Relaxed surfaces of PrPtSb (P63mc)

Miller indices refer to the conventional cell with roughly a = 4.6 Å, c = 8.0 Å. A slab's termination, or an adsorbate's site, needn't be the most stable one. Unless it was free, the lattice is the bulk crystal's, which may come from another functional.

A (0001) slab (2 Pr, 2 Pt and 2 Sb atoms), relaxed in RPBE with the first 3 atoms held:
6
Lattice="4.6119 0 0 -2.3059 3.994 0 0 0 21.9126" pbc="T T F"
Pr 0 0 9.949
Sb 2.306 1.331 11.964
Pt 0 2.663 12.356
Sb 0 2.663 7.712
Pt 2.306 1.331 8.256
Pr 0 0 13.905

A (0001) slab (2 Pr, 2 Pt and 2 Sb atoms), relaxed in RPBE with the first 3 atoms held:
6
Lattice="4.6119 0 0 -2.3059 3.994 0 0 0 21.9126" pbc="T T F"
Sb 0 2.663 6.462
Pt 2.306 1.331 7.006
Pr 0 0 8.699
Sb 2.306 1.331 10.861
Pt 0 2.663 11.629
Pr 0 0 12.924

A (0001) slab (2 Pr, 2 Pt and 2 Sb atoms), relaxed in RPBE with the first 3 atoms held:
6
Lattice="4.6119 0 0 -2.3059 3.994 0 0 0 21.9126" pbc="T T F"
Pr 0 0 6.758
Pt 0 2.663 8.306
Sb 2.306 1.331 8.699
Pr 0 0 10.988
Pt 2.306 1.331 12.588
Sb 0 2.663 13.214

A (0001) slab with H added as an adsorbate (1 H, 6 Pr, 6 Pt and 6 Sb atoms), relaxed in RPBE with the first 9 atoms held:
19
Lattice="0 7.988 0 -6.9178 3.994 0 0 0 21.9126" pbc="T T F"
Sb -4.612 2.663 6.462
Sb 0 2.663 6.462
Sb -2.306 6.657 6.462
Pt -2.306 1.331 7.006
Pt -4.612 5.325 7.006
Pt 0 5.325 7.006
Pr 0 0 8.699
Pr -2.306 3.994 8.699
Pr -4.612 7.988 8.699
Pt 0 2.663 10.895
Sb -4.49 5.255 10.909
Sb 0 5.466 10.909
Sb -2.428 9.249 10.909
Pt -4.612 2.663 11.89
Pt -2.306 6.657 11.89
Pr 0 0.276 12.903
Pr -2.067 3.856 12.903
Pr -4.851 7.85 12.903
H 0 2.663 14.057

A (0001) slab with H added as an adsorbate (1 H, 6 Pr, 6 Pt and 6 Sb atoms), relaxed in RPBE with the first 9 atoms held:
19
Lattice="0 7.988 0 -6.9178 3.994 0 0 0 21.9126" pbc="T T F"
Sb -4.612 2.663 6.462
Sb 0 2.663 6.462
Sb -2.306 6.657 6.462
Pt -2.306 1.331 7.006
Pt -4.612 5.325 7.006
Pt 0 5.325 7.006
Pr 0 0 8.699
Pr -2.306 3.994 8.699
Pr -4.612 7.988 8.699
Sb -4.578 5.306 10.843
Sb 0 5.364 10.843
Sb -2.339 9.3 10.843
Pt 0 2.663 11.576
Pt -4.612 2.663 11.706
Pt -2.306 6.657 11.706
Pr 0 0.008 12.945
Pr -2.299 3.99 12.945
Pr -4.619 7.984 12.945
H 0 2.663 13.342

A (0001) slab (6 Pr, 6 Pt and 6 Sb atoms), relaxed in RPBE with the first 9 atoms held:
18
Lattice="0 7.988 0 -6.9178 3.994 0 0 0 21.9126" pbc="T T F"
Sb -4.612 2.663 6.462
Sb 0 2.663 6.462
Sb -2.306 6.657 6.462
Pt -2.306 1.331 7.006
Pt -4.612 5.325 7.006
Pt 0 5.325 7.006
Pr 0 0 8.699
Pr -2.306 3.994 8.699
Pr -4.612 7.988 8.699
Sb -2.305 1.332 10.872
Sb -4.613 5.326 10.872
Sb 0 5.325 10.872
Pt -4.612 2.663 11.64
Pt 0 2.663 11.646
Pt -2.306 6.657 11.64
Pr 0 0 12.936
Pr -2.306 3.994 12.936
Pr -4.612 7.988 12.936
